Relaxed surfaces of MgAl2Se4 (Pm)

Miller indices refer to the conventional cell with roughly a = 7.1 Å, b = 3.9 Å, c = 6.5 Å, beta = 90.5°. A slab's termination, or an adsorbate's site, needn't be the most stable one. Unless it was free, the lattice is the bulk crystal's, which may come from another functional.

A (101) slab (6 Al, 3 Mg and 12 Se atoms), relaxed in r2SCAN with the first 7 atoms held:
21
Lattice="3.8769 0 0 0 9.6708 0 0 0 27.721" pbc="T T F"
Se 1.938 3.513 11.945
Mg 0 8.817 12.645
Se 0 6.433 13.576
Al 1.938 2.302 13.905
Se 0 0.949 14.476
Al 1.938 6.335 15.04
Se 1.938 3.971 15.776
Se 1.938 6.397 7.163
Mg 0 4.972 8.064
Se 0 2.342 8.663
Al 1.938 7.16 9.419
Al 1.938 2.035 10.129
Se 0 6.145 10.375
Se 1.938 9.309 10.86
Se 1.938 7.527 17.062
Mg 0 3.479 17.418
Se 0 1.137 18.378
Al 1.938 9.439 18.665
Al 1.938 6.364 19.206
Se 0 4.927 19.487
Se 1.938 8.205 20.607

A (010) slab (16 Al, 8 Mg and 32 Se atoms), relaxed in r2SCAN with the first 22 atoms held:
56
Lattice="6.5058 0 0 -0.0918 14.2267 0 0 0 29.8274" pbc="T T F"
Al 0.073 3.439 12.975
Se 2.39 3.418 12.975
Al 3.012 5.636 12.975
Se 5.518 5.676 12.975
Se 2.345 10.532 12.975
Al 0.027 10.552 12.975
Al 2.966 12.749 12.975
Se 5.472 12.789 12.975
Se 5.568 2.374 14.914
Se 2.515 7.018 14.914
Mg 6.453 7.103 14.914
Se 5.522 9.488 14.914
Se 2.469 14.132 14.914
Mg 6.407 14.217 14.914
Al 0.073 3.439 16.852
Se 2.39 3.418 16.852
Al 3.012 5.636 16.852
Se 5.518 5.676 16.852
Se 2.345 10.532 16.852
Al 0.027 10.552 16.852
Al 2.966 12.749 16.852
Se 5.472 12.789 16.852
Se 2.614 13.735 6.919
Mg 0.42 0.254 7.279
Se 5.413 2.151 7.267
Se 2.211 3.493 8.537
Al 6.388 3.384 8.932
Se 5.424 5.666 8.883
Se 2.409 10.35 8.942
Al 2.997 12.671 8.898
Se 5.57 12.692 8.944
Al 3.242 5.169 9.619
Al 0.305 10.787 9.622
Mg 6.39 6.935 10.863
Se 2.439 13.965 10.95
Mg 6.353 14.22 10.933
Se 2.486 6.947 11.022
Se 5.598 2.395 11.069
Se 5.54 9.422 11.057
Se 5.586 2.309 18.77
Se 5.552 9.509 18.758
Se 2.44 14.06 18.805
Se 2.485 6.852 18.878
Mg 6.399 7.107 18.894
Mg 6.344 14.049 18.965
Al 0.351 3.673 20.206
Al 3.196 12.282 20.209
Se 2.455 3.237 20.886
Al 3.043 5.558 20.929
Se 5.615 5.579 20.884
Al 6.342 10.497 20.896
Se 5.378 12.779 20.945
Se 2.165 10.607 21.291
Mg 0.374 7.368 22.549
Se 5.367 9.264 22.56
Se 2.66 6.622 22.909

A (111) slab (8 Al, 4 Mg and 16 Se atoms), relaxed in r2SCAN with the first 11 atoms held:
28
Lattice="7.5733 0 0 1.9452 7.8644 0 0 0 25.6563" pbc="T T F"
Se 5.733 4.639 10.637
Se 4.783 0.932 10.758
Se 1.061 1.86 11.238
Se 2.16 5.799 11.325
Al 1.595 3.73 12.472
Al 4.659 0.964 13.187
Mg 5.543 5.016 13.185
Se 3.748 3.219 13.649
Se 4.744 7.376 13.771
Se 6.65 0.44 14.251
Se 7.749 4.379 14.337
Se 7.85 6.151 7.526
Mg 0.228 0 7.706
Se 6.818 2.397 7.786
Al 1.04 3.967 7.862
Se 3.192 3.342 8.11
Se 4.383 7.191 8.351
Al 3.644 5.283 9.411
Mg 7.506 6.437 10.068
Al 6.603 2.405 10.248
Al 7.373 2.374 15.601
Al 4.373 7.444 16.202
Mg 3.534 3.546 16.296
Al 7.984 7.573 16.52
Se 1.769 1.812 16.862
Se 2.483 6.146 16.882
Se 5.698 2.148 17.254
Se 6.156 6.361 17.295

A (10-1) slab (6 Al, 3 Mg and 12 Se atoms), relaxed in r2SCAN with the first 7 atoms held:
21
Lattice="3.8769 0 0 0 9.6089 0 0 0 27.0784" pbc="T T F"
Se 0 7.958 11.976
Se 0 4.108 12.543
Al 1.938 2.64 12.575
Al 1.938 8.647 13.273
Se 1.938 1.098 14.305
Mg 0 5.247 14.834
Se 1.938 6.932 15.102
Se 0 2.878 7.028
Se 0 8.41 7.744
Al 1.938 3.364 8.281
Al 1.938 7.085 8.298
Se 1.938 5.315 9.649
Mg 0 0.117 10.101
Se 1.938 1.727 10.267
Se 0 3.775 16.918
Se 0 9.324 17.195
Al 1.938 7.916 17.424
Al 1.938 4.373 18.355
Mg 0 1.713 18.751
Se 1.938 6.502 19.239
Se 1.938 2.667 20.006
